Relaxed crystal structures

Rb2TlLuBr6 (Fm-3m), relaxed in r2SCAN+rVV10:
{"group": "Fm-3m", "cell": {"a": 11.641}, "sites": [["Rb", "8c", 0.25, 0.25, 0.25], ["Tl", "4a", 0, 0, 0], ["Lu", "4b", 0.5, 0.5, 0.5], ["Br", "24e", 0.2666, 0, 0]]}

Rb2LuAuBr6 (I4/mmm), relaxed in r2SCAN+rVV10:
{"group": "I4/mmm", "cell": {"a": 8.037, "c": 10.566}, "sites": [["Rb", "4d", 0, 0.5, 0.25], ["Au", "2a", 0, 0, 0], ["Lu", "2b", 0, 0, 0.5], ["Br", "4e", 0, 0, 0.2417], ["Br", "8h", 0.2616, 0.2616, 0]]}

Rb2CaPbBr6 (C2/m), relaxed in r2SCAN+rVV10:
{"group": "C2/m", "cell": {"a": 14.29, "b": 4.338, "c": 11.064, "beta": 90.34}, "sites": [["Rb", "4i", 0.2516, 0, 0.2551], ["Pb", "2a", 0, 0, 0], ["Ca", "2c", 0, 0, 0.5], ["Br", "4i", 0.9349, 0, 0.2563], ["Br", "4i", 0.632, 0, 0.4501], ["Br", "4i", 0.6433, 0, 0.0511]]}

Rb2PbMgBr6 (C2/m), relaxed in r2SCAN+rVV10:
{"group": "C2/m", "cell": {"a": 14.404, "b": 4.189, "c": 10.701, "beta": 90.64}, "sites": [["Rb", "4i", 0.2531, 0, 0.2633], ["Pb", "2a", 0, 0, 0], ["Mg", "2c", 0, 0, 0.5], ["Br", "4i", 0.9402, 0, 0.2681], ["Br", "4i", 0.621, 0, 0.4507], ["Br", "4i", 0.6461, 0, 0.0484]]}

Rb2LiBiBr6 (C2/m), relaxed in r2SCAN+rVV10:
{"group": "C2/m", "cell": {"a": 14.095, "b": 4.183, "c": 11.014, "beta": 89.62}, "sites": [["Rb", "4i", 0.2508, 0, 0.2911], ["Bi", "2a", 0, 0, 0], ["Li", "2c", 0, 0, 0.5], ["Br", "4i", 0.9418, 0, 0.2424], ["Br", "4i", 0.6218, 0, 0.4536], ["Br", "4i", 0.6405, 0, 0.0487]]}

Rb2CaPbBr6 (P4/m), relaxed in r2SCAN+rVV10:
{"group": "P4/m", "cell": {"a": 7.874, "c": 5.875}, "sites": [["Rb", "2f", 0, 0.5, 0.5], ["Pb", "1a", 0, 0, 0], ["Ca", "1c", 0.5, 0.5, 0], ["Br", "1b", 0, 0, 0.5], ["Br", "1d", 0.5, 0.5, 0.5], ["Br", "4j", 0.3329, 0.1804, 0]]}

Rb2MgHgBr6 (C2/m), relaxed in r2SCAN+rVV10:
{"group": "C2/m", "cell": {"a": 13.85, "b": 4.084, "c": 10.647, "beta": 90.39}, "sites": [["Rb", "4i", 0.2501, 0, 0.2563], ["Hg", "2a", 0, 0, 0], ["Mg", "2c", 0, 0, 0.5], ["Br", "4i", 0.9479, 0, 0.2594], ["Br", "4i", 0.6267, 0, 0.4583], ["Br", "4i", 0.636, 0, 0.0388]]}

Rb2PbZnBr6 (C2/m), relaxed in r2SCAN+rVV10:
{"group": "C2/m", "cell": {"a": 14.467, "b": 4.176, "c": 10.511, "beta": 90.89}, "sites": [["Rb", "4i", 0.2526, 0, 0.2672], ["Pb", "2a", 0, 0, 0], ["Zn", "2c", 0, 0, 0.5], ["Br", "4i", 0.9416, 0, 0.2734], ["Br", "4i", 0.6187, 0, 0.4492], ["Br", "4i", 0.6461, 0, 0.0462]]}
